Relaxed point defects in ScOF (P21/m)

Each is one defect in a periodic cell, named by the atoms that it adds and removes. Nearby atoms may have rearranged, and its site needn't be the most stable one. Unless it was free, the lattice is the bulk crystal's, which may come from another functional.

One F vacancy (F23O24Sc24, charge -1), loosely relaxed in r2SCAN:
71
Lattice="6.5902 6.7973 -3.5823 6.5902 -6.7973 -3.5823 -9.5709 0 -3.9956" pbc="T T T"
O 3.06 -0.871 -10.285
Sc 4.364 0.85 -9.881
Sc 1.774 -0.85 -8.675
Sc 1.774 2.551 -8.677
Sc 7.057 -0.751 -8.551
F 0.368 -2.543 -8.5
F 0.376 0.85 -8.495
F 0.368 4.244 -8.501
O 2.965 -2.562 -8.299
O 2.987 0.851 -8.308
O 8.376 0.85 -8.15
O -3.531 -4.225 -6.704
O -3.545 -0.84 -6.713
O -3.543 2.54 -6.713
O 1.837 -4.261 -6.574
F -0.951 -4.193 -6.568
F -0.936 -0.837 -6.552
O 1.846 -0.846 -6.588
O 1.846 2.546 -6.589
F -0.95 5.896 -6.573
F -0.935 2.538 -6.547
F 4.447 -4.253 -6.378
Sc -2.341 -2.536 -6.353
F 4.437 -0.882 -6.38
O 7.227 -0.85 -6.434
Sc -2.332 0.85 -6.354
F 4.436 2.582 -6.381
O 7.226 2.55 -6.436
Sc -2.34 4.237 -6.352
F 9.838 -0.846 -6.267
Sc 3.039 -2.562 -6.198
Sc 3.064 0.851 -6.236
Sc 3.039 4.262 -6.198
Sc 8.435 -2.541 -6.104
Sc 8.431 0.85 -6.089
Sc -4.833 -0.847 -5.073
Sc -4.832 2.547 -5.073
Sc 0.467 -4.346 -4.969
Sc 0.564 -0.859 -4.948
F -6.225 0.85 -4.898
Sc 0.565 2.557 -4.947
Sc 5.96 -4.255 -4.784
F -0.847 -2.529 -4.766
Sc 5.944 -0.851 -4.814
F -0.84 0.849 -4.763
Sc 5.945 2.553 -4.815
F -0.846 4.235 -4.766
O -3.626 -2.534 -4.716
O -3.618 0.85 -4.72
F 4.561 -5.947 -4.607
F 4.554 -2.561 -4.607
O 1.774 -2.522 -4.585
O 1.77 0.851 -4.593
F 4.549 0.852 -4.633
O 1.773 4.221 -4.586
F 4.553 4.258 -4.608
O 7.154 -2.541 -4.452
O 7.154 4.243 -4.451
O 7.149 0.851 -4.448
O -4.754 -0.836 -2.992
O 0.642 -0.846 -2.854
O 0.641 2.548 -2.855
F -2.144 -0.844 -2.794
F 3.246 -4.251 -2.684
F 3.249 -0.841 -2.675
F 3.25 2.542 -2.673
Sc -3.543 0.849 -2.62
Sc 1.844 -2.556 -2.522
Sc 1.848 0.851 -2.499
Sc -0.63 -0.842 -1.202
O 0.581 0.85 -0.863

One O vacancy (F24O23Sc24, charge +1, atomic moments summing to 0.5 μB), loosely relaxed in r2SCAN:
71
Lattice="6.5902 6.7973 -3.5823 6.5902 -6.7973 -3.5823 -9.5709 0 -3.9956" pbc="T T T"
O 3.063 -0.768 -10.207
Sc 4.35 0.851 -10.018
Sc 1.695 -0.94 -8.68
Sc 1.695 2.641 -8.68
F 0.515 0.85 -8.556
F 0.342 -2.575 -8.473
Sc 7.142 -0.86 -8.527
F 0.341 4.277 -8.475
F 5.701 0.852 -8.355
O 2.949 -2.567 -8.311
O 8.327 0.85 -8.168
O -3.527 -0.848 -6.709
O -3.527 2.55 -6.708
O -3.528 -4.329 -6.625
F -0.91 -4.222 -6.559
O 1.854 -4.244 -6.567
F -0.919 -0.862 -6.56
O 1.882 -0.788 -6.623
O 1.882 2.489 -6.623
F -0.918 2.563 -6.561
F -0.91 5.924 -6.558
F 4.448 -4.249 -6.388
O 7.234 -0.864 -6.436
F 4.454 -0.819 -6.388
Sc -2.329 0.851 -6.359
F 4.455 2.52 -6.39
O 7.234 2.566 -6.437
Sc -2.33 -2.55 -6.34
F 9.815 -0.892 -6.276
Sc -2.329 4.251 -6.34
Sc 3.064 -2.547 -6.226
Sc 3.063 4.248 -6.227
Sc 8.414 -2.574 -6.089
Sc 3.076 0.851 -6.125
Sc 8.447 0.851 -6.1
Sc -4.833 -0.823 -5.078
Sc -4.833 2.525 -5.077
Sc 0.545 -0.843 -4.963
Sc 0.545 2.545 -4.962
Sc 0.552 -4.235 -4.945
F -6.244 0.851 -4.878
Sc 5.922 -4.252 -4.8
F -0.854 -2.541 -4.755
Sc 5.956 -0.853 -4.797
F -0.84 0.851 -4.786
Sc 5.956 2.554 -4.797
F -0.854 4.244 -4.755
O -3.642 -2.529 -4.728
O -3.626 0.851 -4.72
F 4.536 -5.946 -4.602
O 1.75 -2.516 -4.614
F 4.545 -2.546 -4.622
O 1.766 0.851 -4.582
F 4.565 0.851 -4.572
O 1.75 4.218 -4.613
F 4.546 4.248 -4.623
O 7.183 0.851 -4.455
O 7.132 -2.581 -4.431
O 7.132 4.282 -4.432
O -4.738 -0.852 -2.984
O 0.617 -0.839 -2.862
O 0.617 2.54 -2.861
F -2.143 -0.846 -2.805
F 3.224 -4.205 -2.692
F 3.237 -0.836 -2.68
F 3.237 2.538 -2.68
Sc -3.541 0.851 -2.627
Sc 1.823 -2.521 -2.508
Sc 1.851 0.851 -2.501
Sc -0.667 -0.844 -1.218
O 0.56 0.851 -0.877

One Sc vacancy (F24O24Sc23, charge -3), relaxed in r2SCAN:
71
Lattice="6.5902 6.7973 -3.5823 6.5902 -6.7973 -3.5823 -9.5709 0 -3.9956" pbc="T T T"
O 2.925 -1.062 -10.333
Sc 1.816 -0.81 -8.703
Sc 1.817 2.516 -8.702
Sc 7.078 -0.812 -8.568
F 0.404 -2.523 -8.545
F 0.307 0.853 -8.499
F 0.404 4.229 -8.544
F 5.849 0.85 -8.369
O 2.996 -2.579 -8.261
O 2.85 0.853 -8.252
O 8.378 0.853 -8.172
O -3.667 -4.029 -6.751
O -3.542 -0.828 -6.708
O -3.542 2.534 -6.708
O 1.866 -4.27 -6.573
F -0.799 -3.968 -6.582
O 1.84 -0.891 -6.554
O 1.841 2.597 -6.554
F -0.797 5.672 -6.584
F -0.934 -0.835 -6.514
O 7.203 -0.831 -6.452
F -0.932 2.54 -6.515
O 7.204 2.535 -6.452
F 4.443 -0.825 -6.41
F 4.444 2.529 -6.41
F 4.466 -4.276 -6.341
Sc -2.333 -2.603 -6.346
F 9.796 -0.817 -6.283
Sc -2.334 0.853 -6.346
Sc 3.025 0.854 -6.268
Sc -2.333 4.308 -6.346
Sc 3.055 -2.556 -6.207
Sc 3.057 4.26 -6.208
Sc 8.436 -2.523 -6.095
Sc 8.42 0.853 -6.098
Sc -4.82 -0.858 -5.075
Sc -4.82 2.563 -5.075
Sc 0.487 -4.284 -4.985
Sc 0.557 -0.873 -4.93
F -6.197 0.851 -4.926
Sc 0.558 2.577 -4.931
Sc 5.94 -0.85 -4.808
Sc 5.941 2.555 -4.808
Sc 5.989 -4.292 -4.727
O -3.594 -2.512 -4.679
F -0.86 -2.498 -4.651
F 4.537 -2.5 -4.651
O -3.602 0.853 -4.713
F -0.852 0.853 -4.732
F -0.859 4.203 -4.653
F 4.539 4.206 -4.652
O 1.754 -2.587 -4.593
O 1.735 0.852 -4.6
F 4.544 0.853 -4.619
O 1.755 4.291 -4.594
F 4.522 -5.946 -4.549
O 7.175 -2.502 -4.463
O 7.175 4.207 -4.463
O 7.146 0.852 -4.445
O -4.723 -0.822 -2.992
O 0.674 -0.892 -2.868
O 0.674 2.598 -2.868
F -2.124 -0.816 -2.76
F 3.206 -4.275 -2.7
F 3.256 -0.85 -2.69
F 3.255 2.555 -2.688
Sc -3.517 0.853 -2.604
Sc 1.847 -2.568 -2.512
Sc 1.828 0.853 -2.49
Sc -0.601 -0.8 -1.144
O 0.522 0.853 -0.992

One Sc vacancy (F24O24Sc23, charge -2, atomic moments summing to 0.8 μB), loosely relaxed in r2SCAN:
71
Lattice="6.5902 6.7973 -3.5823 6.5902 -6.7973 -3.5823 -9.5709 0 -3.9956" pbc="T T T"
O 2.94 -1.005 -10.301
Sc 1.76 -0.874 -8.724
Sc 1.76 2.581 -8.724
Sc 7.071 -0.812 -8.572
F 0.387 -2.535 -8.543
F 0.347 0.854 -8.509
F 0.387 4.241 -8.541
F 5.818 0.85 -8.362
O 2.979 -2.572 -8.267
O 2.855 0.853 -8.304
O 8.357 0.853 -8.175
O -3.651 -4.086 -6.719
O -3.531 -0.837 -6.702
O -3.531 2.542 -6.702
O 1.872 -4.263 -6.572
F -0.802 -3.981 -6.589
O 1.864 -0.824 -6.582
O 1.866 2.529 -6.582
F -0.8 5.684 -6.591
F -0.925 -0.849 -6.528
O 7.209 -0.845 -6.451
O 7.209 2.549 -6.451
F -0.924 2.552 -6.529
F 4.467 -4.271 -6.35
F 4.448 -0.817 -6.389
Sc -2.328 0.853 -6.352
F 4.449 2.521 -6.39
Sc -2.315 -2.601 -6.336
F 9.794 -0.833 -6.292
Sc -2.315 4.306 -6.336
Sc 3.063 -2.557 -6.213
Sc 3.072 0.852 -6.158
Sc 3.066 4.262 -6.214
Sc 8.423 -2.539 -6.105
Sc 8.418 0.854 -6.107
Sc -4.82 -0.843 -5.073
Sc -4.821 2.548 -5.073
Sc 0.479 -4.283 -4.988
Sc 0.554 -0.86 -4.939
F -6.198 0.851 -4.914
Sc 0.555 2.564 -4.94
Sc 5.954 -0.865 -4.794
F -0.832 0.852 -4.752
Sc 5.954 2.569 -4.794
Sc 5.982 -4.296 -4.736
O -3.611 -2.52 -4.685
F -0.869 -2.496 -4.658
O -3.599 0.853 -4.714
F -0.867 4.199 -4.661
F 4.517 -5.944 -4.557
O 1.743 -2.555 -4.615
F 4.537 -2.514 -4.639
O 1.767 0.852 -4.583
F 4.551 0.853 -4.588
F 4.539 4.219 -4.639
O 1.745 4.26 -4.616
O 7.167 -2.527 -4.455
O 7.167 4.232 -4.454
O 7.15 0.852 -4.449
O -4.717 -0.829 -2.99
O 0.662 -0.871 -2.871
O 0.663 2.578 -2.872
F -2.124 -0.821 -2.766
F 3.203 -4.256 -2.709
F 3.253 -0.846 -2.686
F 3.253 2.55 -2.685
Sc -3.52 0.853 -2.606
Sc 1.832 -2.551 -2.522
Sc 1.841 0.853 -2.47
Sc -0.609 -0.794 -1.152
O 0.517 0.854 -0.978

One interstitial F atom (F25O24Sc24, charge +1), loosely relaxed in r2SCAN:
73
Lattice="6.5902 6.7973 -3.5823 6.5902 -6.7973 -3.5823 -9.5709 0 -3.9956" pbc="T T T"
O 2.995 -0.813 -10.33
Sc 4.204 0.895 -9.977
Sc 1.734 -0.808 -8.695
Sc 7.084 -0.769 -8.708
Sc 1.714 2.591 -8.704
F 0.492 -2.546 -8.646
F 0.325 0.895 -8.532
F 5.705 0.871 -8.455
O 2.996 -2.508 -8.328
O 2.92 0.897 -8.338
O 8.338 0.883 -8.223
O -3.54 -0.865 -6.78
O -3.583 -4.216 -6.729
F 6.851 -0.38 -6.661
O -3.538 2.588 -6.749
F -0.974 5.977 -6.655
O 1.854 -4.22 -6.619
F -0.965 -0.854 -6.566
O 1.8 -0.822 -6.632
F -0.961 2.592 -6.584
O 1.798 2.615 -6.599
F -0.949 -4.205 -6.485
O 7.212 2.615 -6.484
F 4.452 -4.218 -6.444
F 4.343 -0.771 -6.378
Sc -2.323 0.883 -6.415
F 4.415 2.628 -6.447
Sc -2.357 4.292 -6.394
Sc 8.698 -2.702 -6.266
Sc -2.319 -2.537 -6.251
Sc 3.052 -2.514 -6.263
F 9.644 -0.786 -6.324
Sc 2.979 0.916 -6.271
Sc 3.02 4.294 -6.256
Sc 8.42 0.965 -6.118
O 7.277 -1.893 -5.128
Sc -4.86 -0.809 -5.142
Sc -4.786 2.555 -5.108
Sc 0.557 -4.213 -4.986
F -6.258 -2.493 -4.967
Sc 0.54 -0.816 -4.992
Sc 0.49 2.582 -4.984
Sc 5.936 -4.263 -4.86
F -6.24 0.861 -4.927
Sc 5.72 -0.642 -4.774
O -3.612 0.854 -4.785
F -0.866 0.882 -4.816
Sc 5.914 2.639 -4.847
F -0.854 4.333 -4.817
F 4.527 -5.906 -4.656
O -3.665 -2.509 -4.736
F -0.852 -2.497 -4.72
F 4.657 -2.517 -4.663
O 1.767 -2.512 -4.634
O 1.719 0.878 -4.643
F 4.454 1.004 -4.642
F 4.462 4.284 -4.591
O 1.698 4.357 -4.629
O 7.09 0.921 -4.504
O 7.108 4.299 -4.495
O 7.558 -3.018 -4.275
O -4.771 -0.793 -3.065
O 0.623 -0.819 -2.897
O 0.667 2.551 -2.927
F -2.169 -0.831 -2.831
F 3.259 -0.806 -2.779
F 3.317 2.435 -2.768
F 3.21 -4.21 -2.731
Sc -3.537 0.889 -2.678
Sc 1.826 -2.493 -2.547
Sc 1.823 0.842 -2.542
Sc -0.678 -0.817 -1.256
O 0.528 0.864 -0.908

One interstitial F atom (F25O24Sc24, charge +2, atomic moments summing to 0.9 μB), loosely relaxed in r2SCAN:
73
Lattice="6.5902 6.7973 -3.5823 6.5902 -6.7973 -3.5823 -9.5709 0 -3.9956" pbc="T T T"
O 2.993 -0.806 -10.333
Sc 4.207 0.898 -9.981
F 0.476 -2.564 -8.676
Sc 1.732 -0.802 -8.7
Sc 7.06 -0.761 -8.722
Sc 1.688 2.589 -8.711
F 0.312 0.893 -8.541
O 2.91 0.924 -8.365
F 5.699 0.86 -8.431
O 2.985 -2.504 -8.337
O 8.318 0.875 -8.22
O -3.559 -4.169 -6.779
O -3.537 -0.878 -6.779
O -3.532 2.58 -6.753
F -0.987 5.995 -6.669
O 1.851 -4.217 -6.622
O 1.804 -0.81 -6.638
F 6.907 -0.512 -6.633
F -0.965 2.587 -6.591
O 1.771 2.608 -6.615
F 4.442 -4.25 -6.46
F -0.969 -0.874 -6.529
O 7.214 2.608 -6.479
F -0.963 -4.178 -6.443
Sc 8.792 -2.714 -6.402
F 4.348 -0.749 -6.379
Sc -2.325 0.885 -6.41
F 4.4 2.634 -6.435
Sc -2.362 4.293 -6.402
Sc 3.055 -2.506 -6.281
F 9.645 -0.787 -6.328
Sc 2.968 0.925 -6.281
Sc 3.009 4.295 -6.263
Sc -2.327 -2.512 -6.125
Sc 8.421 0.971 -6.133
Sc -4.891 -0.795 -5.148
Sc -4.781 2.554 -5.11
Sc 0.567 -4.205 -4.978
F -6.28 -2.49 -4.975
O 7.435 -1.922 -4.998
Sc 0.554 -0.811 -4.983
Sc 0.472 2.577 -4.997
Sc 5.881 -4.346 -4.882
F -6.259 0.886 -4.935
Sc 5.721 -0.614 -4.766
O -3.623 0.845 -4.793
F -0.871 0.889 -4.804
Sc 5.907 2.635 -4.844
F -0.864 4.334 -4.828
F 4.506 -5.918 -4.652
O -3.709 -2.51 -4.72
F -0.845 -2.489 -4.65
F 4.777 -2.52 -4.742
O 1.681 4.351 -4.679
O 1.786 -2.505 -4.636
O 1.711 0.903 -4.635
F 4.459 0.993 -4.636
F 4.419 4.276 -4.552
O 7.092 0.896 -4.515
O 7.088 4.295 -4.502
O 7.636 -2.948 -4.17
O -4.794 -0.788 -3.077
O 0.628 -0.811 -2.893
O 0.684 2.627 -2.88
F 3.221 -4.208 -2.752
F -2.183 -0.845 -2.821
F 3.258 -0.797 -2.79
F 3.342 2.418 -2.815
Sc -3.564 0.877 -2.688
Sc 1.82 -2.492 -2.548
Sc 1.825 0.848 -2.543
Sc -0.687 -0.838 -1.256
O 0.514 0.862 -0.919

One interstitial O atom (F24O25Sc24, charge -2), loosely relaxed in r2SCAN:
73
Lattice="6.5902 6.7973 -3.5823 6.5902 -6.7973 -3.5823 -9.5709 0 -3.9956" pbc="T T T"
O 3.135 -0.86 -10.289
Sc 4.44 0.849 -9.939
Sc 1.778 -0.844 -8.704
Sc 1.78 2.544 -8.705
F 0.371 -2.524 -8.572
Sc 7.034 -0.699 -8.614
F 0.371 4.226 -8.57
F 0.355 0.85 -8.507
O 2.938 0.849 -8.35
O 2.938 -2.563 -8.32
O 8.424 0.85 -8.133
F 5.456 0.848 -7.653
O -3.453 -4.239 -6.706
O -3.583 -0.812 -6.737
O -3.582 2.514 -6.737
O 1.89 -4.248 -6.597
F -0.864 -3.779 -6.637
F -0.954 -0.811 -6.584
O 1.838 -0.848 -6.618
F -0.952 2.511 -6.584
O 1.838 2.546 -6.618
F -0.865 5.483 -6.633
O 7.238 -0.846 -6.457
O 7.237 2.545 -6.457
F 4.462 -4.278 -6.359
Sc -2.364 -2.476 -6.352
Sc -2.359 0.851 -6.376
Sc -2.362 4.178 -6.351
F 4.394 -0.969 -6.337
F 9.857 -0.826 -6.301
Sc 3.089 0.848 -6.302
F 4.391 2.665 -6.333
O -0.187 -5.946 -6.155
Sc 3.025 -2.583 -6.204
Sc 3.025 4.281 -6.207
Sc 8.418 -2.528 -6.141
Sc 8.436 0.85 -6.095
Sc -4.858 -0.848 -5.085
F -6.166 0.851 -5.109
Sc -4.856 2.549 -5.085
Sc 0.44 -4.398 -5.031
Sc 0.54 -0.868 -4.978
Sc 0.542 2.568 -4.976
Sc 5.929 -0.85 -4.854
Sc 5.93 2.55 -4.852
Sc 5.982 -4.255 -4.787
F -0.854 0.851 -4.778
O -3.654 -2.533 -4.739
F -0.925 -2.414 -4.664
F 4.536 0.848 -4.682
O -3.614 0.85 -4.726
F -0.924 4.113 -4.664
F 4.609 -5.948 -4.594
F 4.537 -2.608 -4.573
O 1.709 -2.548 -4.629
O 1.764 0.849 -4.644
O 1.711 4.247 -4.629
F 4.536 4.308 -4.574
O 7.124 -2.517 -4.49
O 7.127 0.85 -4.466
O 7.125 4.216 -4.49
O -4.701 -0.849 -3.014
O 0.648 -0.833 -2.874
O 0.649 2.531 -2.873
F 3.235 -0.894 -2.759
F -2.13 -0.821 -2.778
F 3.236 2.595 -2.758
F 3.267 -4.27 -2.717
Sc 1.829 -2.569 -2.56
Sc 1.865 0.85 -2.575
Sc -3.531 0.85 -2.627
Sc -0.609 -0.846 -1.206
O 0.641 0.849 -0.867

One interstitial O atom (F24O25Sc24, charge -1, atomic moments summing to 0.9 μB), loosely relaxed in r2SCAN:
73
Lattice="6.5902 6.7973 -3.5823 6.5902 -6.7973 -3.5823 -9.5709 0 -3.9956" pbc="T T T"
O 3.103 -0.846 -10.295
Sc 4.324 0.849 -9.955
Sc 1.763 -0.843 -8.693
Sc 1.764 2.544 -8.694
F 0.37 -2.527 -8.557
Sc 7.104 -0.793 -8.596
F 0.37 4.228 -8.556
F 0.35 0.85 -8.497
O 2.944 -2.555 -8.32
O 2.939 0.85 -8.332
O 8.419 0.849 -8.144
F 5.55 0.847 -7.982
O -3.485 -4.252 -6.712
O -3.581 -0.817 -6.735
O -3.581 2.518 -6.735
O 1.89 -4.242 -6.595
F -0.883 -3.816 -6.618
F -0.957 -0.827 -6.557
O 1.826 -0.85 -6.602
F -0.958 2.527 -6.557
O 1.826 2.549 -6.603
F -0.885 5.519 -6.619
O 7.228 -0.843 -6.466
O 7.228 2.542 -6.467
F 4.461 -4.259 -6.378
Sc -2.361 -2.484 -6.352
F 4.413 -0.89 -6.386
Sc -2.357 0.85 -6.373
F 4.412 2.587 -6.385
Sc -2.361 4.184 -6.353
F 9.848 -0.832 -6.297
Sc 3.035 0.85 -6.252
O -0.128 -5.947 -6.212
Sc 3.044 -2.557 -6.22
Sc 3.043 4.256 -6.22
Sc 8.422 -2.53 -6.117
Sc 8.439 0.85 -6.101
Sc -4.848 -0.85 -5.091
Sc -4.848 2.55 -5.091
Sc 0.515 -4.306 -5.014
Sc 0.533 -0.863 -4.959
F -6.203 0.851 -4.989
Sc 0.533 2.562 -4.959
Sc 5.964 -4.242 -4.802
Sc 5.929 -0.844 -4.844
F -0.859 0.85 -4.767
Sc 5.93 2.543 -4.845
O -3.646 -2.542 -4.738
F -0.89 -2.456 -4.657
F 4.527 0.849 -4.667
O -3.623 0.85 -4.731
F -0.89 4.155 -4.66
F 4.596 -5.947 -4.612
F 4.536 -2.567 -4.608
O 1.738 -2.547 -4.618
O 1.748 0.85 -4.617
O 1.738 4.247 -4.618
F 4.536 4.267 -4.611
O 7.123 -2.517 -4.482
O 7.131 0.85 -4.469
O 7.123 4.217 -4.483
O -4.701 -0.855 -3.012
O 0.647 -0.843 -2.862
O 0.647 2.542 -2.862
F -2.131 -0.837 -2.796
F 3.258 -4.265 -2.713
F 3.235 -0.856 -2.718
F 3.235 2.558 -2.718
Sc -3.52 0.85 -2.63
Sc 1.833 -2.567 -2.535
Sc 1.857 0.85 -2.541
Sc -0.626 -0.856 -1.22
O 0.61 0.85 -0.867

One interstitial Sc atom (F24O24Sc25, charge +3), loosely relaxed in r2SCAN:
73
Lattice="6.5902 6.7973 -3.5823 6.5902 -6.7973 -3.5823 -9.5709 0 -3.9956" pbc="T T T"
O 2.947 -0.869 -10.276
Sc 3.906 0.851 -9.842
Sc 1.651 -0.883 -8.599
Sc 1.651 2.583 -8.601
F 0.36 -2.607 -8.452
F 5.801 0.849 -8.546
F 0.361 4.308 -8.454
Sc 7.158 -0.915 -8.371
F 0.31 0.851 -8.423
O 2.962 -2.56 -8.258
O 2.827 0.85 -8.228
O 8.4 0.849 -8.109
Sc -0.048 -5.949 -7.108
O 1.455 -4.555 -6.723
O -3.644 -4.228 -6.695
O -3.473 -0.868 -6.74
O -3.475 2.568 -6.74
F -1.041 -4.226 -6.489
F -0.916 -0.884 -6.536
O 1.833 -0.867 -6.542
F -0.917 2.583 -6.537
O 1.834 2.567 -6.543
F -1.04 5.922 -6.487
O 7.239 -0.863 -6.386
F 4.448 -0.808 -6.426
Sc -2.266 0.85 -6.359
F 4.447 2.508 -6.424
O 7.239 2.563 -6.387
F 4.236 -4.229 -6.331
Sc -2.329 -2.542 -6.341
Sc -2.33 4.241 -6.34
Sc 3.111 -2.435 -6.199
F 9.81 -0.868 -6.213
Sc 3.027 0.85 -6.18
Sc 3.111 4.137 -6.198
Sc 8.457 -2.57 -6.047
Sc 8.472 0.85 -6.037
F -6.004 0.85 -5.379
Sc -4.73 -0.92 -5.213
Sc -4.732 2.621 -5.214
Sc 0.515 -0.864 -4.953
Sc 0.515 2.562 -4.954
Sc 0.568 -4.184 -4.79
Sc 5.938 -4.177 -4.797
Sc 5.957 -0.824 -4.791
F -0.838 0.849 -4.761
O -3.567 0.851 -4.761
Sc 5.958 2.525 -4.791
F 4.803 -5.947 -4.665
O -3.627 -2.538 -4.675
F -0.852 -2.549 -4.708
F 4.6 -2.516 -4.653
F -0.853 4.246 -4.707
F 4.6 4.217 -4.652
O 1.788 -2.594 -4.617
O 1.713 0.85 -4.63
F 4.537 0.85 -4.6
O 1.788 4.293 -4.615
O 7.178 -2.572 -4.425
O 7.15 0.85 -4.443
O 7.178 4.272 -4.425
O -5.133 -0.544 -3.139
O 0.598 -0.824 -2.851
O 0.596 2.524 -2.852
F 3.248 -0.954 -2.782
F 3.247 2.654 -2.782
F -2.354 -0.866 -2.749
Sc -3.571 0.851 -2.662
F 3.22 -4.229 -2.633
Sc 1.822 0.851 -2.639
Sc 1.867 -2.528 -2.466
Sc -0.651 -0.92 -1.215
O 1.008 0.849 -0.679

One interstitial Sc atom (F24O24Sc25, charge +2, atomic moments summing to 0.9 μB), loosely relaxed in r2SCAN:
73
Lattice="6.5902 6.7973 -3.5823 6.5902 -6.7973 -3.5823 -9.5709 0 -3.9956" pbc="T T T"
O 2.973 -0.878 -10.272
Sc 3.996 0.851 -9.859
Sc 1.676 -0.871 -8.61
Sc 1.676 2.57 -8.611
F 0.363 -2.598 -8.461
F 5.752 0.849 -8.492
F 0.364 4.297 -8.462
Sc 7.157 -0.906 -8.392
F 0.306 0.85 -8.423
O 2.964 -2.563 -8.267
O 2.837 0.85 -8.228
O 8.381 0.85 -8.108
Sc -0.095 -5.947 -7.069
O 1.559 -4.47 -6.678
O -3.619 -4.219 -6.69
O -3.491 -0.865 -6.741
O -3.491 2.565 -6.74
F -0.979 -4.15 -6.503
F -0.925 -0.877 -6.539
O 1.828 -0.883 -6.546
F -0.925 2.575 -6.539
O 1.829 2.582 -6.547
F -0.978 5.848 -6.504
F 4.298 -4.247 -6.358
O 7.231 -0.861 -6.386
F 4.427 -0.839 -6.409
Sc -2.28 0.85 -6.366
F 4.425 2.538 -6.41
O 7.231 2.56 -6.386
Sc -2.336 -2.537 -6.34
Sc -2.336 4.236 -6.339
Sc 3.073 -2.498 -6.201
F 9.812 -0.858 -6.215
Sc 3.028 0.849 -6.196
Sc 3.073 4.199 -6.201
Sc 8.452 -2.563 -6.049
Sc 8.455 0.849 -6.032
F -6.023 0.85 -5.379
Sc -4.741 -0.909 -5.191
Sc -4.742 2.608 -5.19
Sc 0.516 -0.868 -4.955
Sc 0.517 2.566 -4.956
Sc 0.566 -4.19 -4.809
Sc 5.956 -4.212 -4.79
Sc 5.938 -0.841 -4.8
F -0.841 0.849 -4.767
O -3.574 0.85 -4.76
Sc 5.938 2.54 -4.799
O -3.626 -2.535 -4.685
F -0.859 -2.535 -4.697
F 4.585 -2.549 -4.652
F -0.857 4.234 -4.698
F 4.586 4.248 -4.653
F 4.727 -5.947 -4.644
O 1.781 -2.585 -4.596
O 1.713 0.85 -4.636
F 4.533 0.85 -4.614
O 1.781 4.284 -4.596
O 7.169 -2.572 -4.429
O 7.132 0.849 -4.444
O 7.169 4.272 -4.429
O -5.03 -0.627 -3.096
O 0.609 -0.83 -2.859
O 0.608 2.531 -2.86
F 3.249 -0.959 -2.782
F -2.291 -0.85 -2.775
F 3.249 2.658 -2.782
Sc -3.56 0.851 -2.654
F 3.221 -4.239 -2.634
Sc 1.824 0.851 -2.635
Sc 1.863 -2.535 -2.466
Sc -0.632 -0.884 -1.206
O 0.883 0.851 -0.743

F in place of one Sc atom (F25O24Sc23, charge -4), relaxed in r2SCAN:
72
Lattice="6.5902 6.7973 -3.5823 6.5902 -6.7973 -3.5823 -9.5709 0 -3.9956" pbc="T T T"
O 2.924 -1.045 -10.332
Sc 1.787 -0.814 -8.714
Sc 1.786 2.516 -8.715
F 0.377 -2.516 -8.582
Sc 6.989 -0.708 -8.602
F 0.271 0.85 -8.485
O 2.947 -2.576 -8.272
O 2.822 0.851 -8.263
O 8.402 0.849 -8.126
F 5.751 0.851 -7.743
O -3.672 -4.049 -6.751
O -3.598 -0.822 -6.718
O -3.596 2.523 -6.72
O 1.888 -4.25 -6.584
F -0.785 -3.736 -6.624
O 1.797 -0.891 -6.571
O 1.796 2.593 -6.57
F -0.767 5.41 -6.622
F -0.984 -0.824 -6.531
F -0.985 2.523 -6.531
Sc -2.393 -2.564 -6.352
F 4.376 -0.875 -6.375
O 7.201 -0.853 -6.438
Sc -2.384 0.85 -6.354
F 4.377 2.577 -6.375
O 7.2 2.555 -6.441
Sc -2.394 4.263 -6.352
F 0.013 -5.955 -6.299
F 4.455 -4.295 -6.334
F 9.789 -0.804 -6.286
Sc 2.992 0.851 -6.282
Sc 3.012 -2.57 -6.2
Sc 3.013 4.272 -6.201
Sc 8.398 -2.517 -6.123
Sc 8.387 0.851 -6.09
Sc -4.862 -0.862 -5.071
F -6.181 0.851 -5.122
Sc -4.862 2.563 -5.072
Sc 0.396 -4.396 -5.022
F -6.209 -2.579 -5.009
Sc 0.506 -0.9 -4.95
Sc 0.504 2.605 -4.95
Sc 5.903 -0.858 -4.835
Sc 5.905 2.559 -4.837
Sc 5.976 -4.3 -4.734
O -3.64 -2.522 -4.691
O -3.632 0.851 -4.718
F -0.897 0.85 -4.746
O 1.687 -2.601 -4.619
F -0.937 -2.473 -4.611
F 4.5 -2.532 -4.634
O 1.687 0.853 -4.633
F 4.502 0.851 -4.641
F -0.945 4.167 -4.599
F 4.501 4.235 -4.634
O 1.687 4.304 -4.617
F 4.521 -5.949 -4.544
O 7.127 -2.505 -4.479
O 7.092 0.851 -4.451
O 7.129 4.206 -4.481
O -4.698 -0.848 -3.002
O 0.642 -0.892 -2.889
O 0.644 2.593 -2.889
F 3.214 -0.894 -2.756
F -2.133 -0.805 -2.757
F 3.218 2.599 -2.753
F 3.197 -4.294 -2.706
Sc -3.556 0.849 -2.603
Sc 1.809 -2.578 -2.546
Sc 1.799 0.851 -2.548
Sc -0.616 -0.798 -1.152
O 0.523 0.85 -1.011
